Relaxed point defects in Ni4GeSi (Pnma)

Each is one defect in a periodic cell, named by the atoms that it adds and removes. Nearby atoms may have rearranged, and its site needn't be the most stable one. Unless it was free, the lattice is the bulk crystal's, which may come from another functional.

One interstitial C atom (CGe8Ni32Si8), relaxed in r2SCAN with the lattice free:
49
Lattice="-0.0001 5.8853 0.0003 0.1946 8.8286 -14.9223 -6.0908 11.7712 -14.8385" pbc="T T T"
Ni -5.671 21.33 -28.808
Ni -5.671 24.243 -28.808
Ni -4.963 18.42 -24.802
Ni -4.963 21.266 -24.802
C -3.779 19.843 -24.28
Si -4.379 16.901 -23.154
Si -4.8 19.843 -22.765
Ni -5.359 15.596 -21.376
Ni -2.998 16.901 -21.383
Ni -5.359 18.205 -21.376
Ni -3.189 19.843 -21.27
Ge -4.512 16.9 -19.487
Ge -4.601 13.958 -19.439
Ni -2.594 15.42 -19.281
Ni -2.594 18.381 -19.281
Ni -5.732 15.442 -17.889
Ni -5.732 18.358 -17.889
Ge -1.445 13.958 -17.676
Ge -1.39 16.9 -17.739
Ni -3.707 13.958 -17.252
Ni -3.672 16.9 -17.314
Si -4.481 12.449 -15.752
Si -4.482 15.466 -15.752
Ni -2.147 12.434 -15.73
Ni -2.147 15.481 -15.73
Ni -3.63 13.958 -14.187
Si -1.294 13.958 -14.148
Ni -3.638 11.015 -14.03
Si -1.319 11.015 -14.033
Ni -2.048 9.44 -12.548
Ni -2.048 12.59 -12.548
Ge -4.355 9.462 -12.17
Ge -4.355 12.567 -12.17
Ni 0.038 8.072 -11.934
Ni -0.093 11.015 -11.844
Ni -2.979 11.015 -10.836
Ni -3.165 8.072 -10.493
Ge -1.194 9.464 -10.287
Ge -1.194 12.566 -10.286
Ni -2.89 6.46 -8.502
Ni -2.89 9.684 -8.502
Ni -0.578 11.015 -8.432
Ni -0.904 8.072 -8.1
Si -1.57 6.473 -6.544
Si -1.57 9.671 -6.543
Ni -0.79 8.072 -5.077
Ni -0.761 5.129 -4.921
Ni -0.116 2.186 -1.019
Ni -0.139 5.129 -1.024
